K3RbIn2Sb2 (Pm)

K3RbIn2Sb2 was derived from Rb2AgSb (Cmcm; itself a constructed crystal) by replacing 75% of the Rb by K in an ordered pattern, then replacing Ag by In.

Method
We optimised the atoms and lattice with plane-wave PBEsol in our DFT code, keeping the symmetry. We then ran the hybrid HSE06 (VASP) on the result. For comparison we relaxed it with the machine-learned potential MACE-MPA-0.

Computing times, on virtual CPUs of a shared AMD EPYC server
Method | k-points | One run
PBEsol (our DFT code) | 6×6×7 | 2.3 min on 1 CPU
r2SCAN (our DFT code) | 6×6×7 | 2.4 min on 1 CPU
HISS (our DFT code) | 6×6×7 | 2.9 min on 12 CPUs
HSE06 (VASP) | 4×4×4 | not given
MACE-MPA-0 | n/a | under 1 s on 1 CPU
One run is the wall time to compute the 8-atom cell from scratch, at fixed geometry with those k-points, plus any analysis of its bands, orbitals and charges, which differs between methods.

An atom moved by 1.6 Å as the cell relaxed, so its bonds may not be those that it was built with. The cell's proportions changed by 28% as it relaxed. Spin-orbit coupling is left out of the properties listed below, though the crystal holds Sb.

Structure
data_K3RbIn2Sb2
_symmetry_space_group_name_H-M 'Pm'
_symmetry_Int_Tables_number 6
_cell_length_a 6.844
_cell_length_b 5.849
_cell_length_c 8.006
_cell_angle_alpha 90
_cell_angle_beta 114.3
_cell_angle_gamma 90
loop_
_atom_site_label
_atom_site_fract_x
_atom_site_fract_y
_atom_site_fract_z
K1 0.3857 0 0.557
K2 0.8248 0.5 0.4368
Rb1 0.3183 0.5 0.8361
K3 0.4593 0 0.1458
In1 0.8878 0.2502 0.0094
Sb1 0.9731 0 0.7233
Sb2 0.2633 0.5 0.2822

Properties
Property | PBEsol | HSE06 | MACE-MPA-0
Band gap (eV) | 0.23 | 0.54 | n/a
Formation energy (eV/atom) | −0.310 | n/a | −0.319
Volume per atom (Å³) | 36.51 | n/a | 38.78
Bulk modulus (GPa) | n/a | n/a | 13

r2SCAN in our DFT code disagrees on the formation energy, giving −0.460 eV/atom.

Stability
At 0 K, PBEsol finds no imaginary vibration at the zone centre.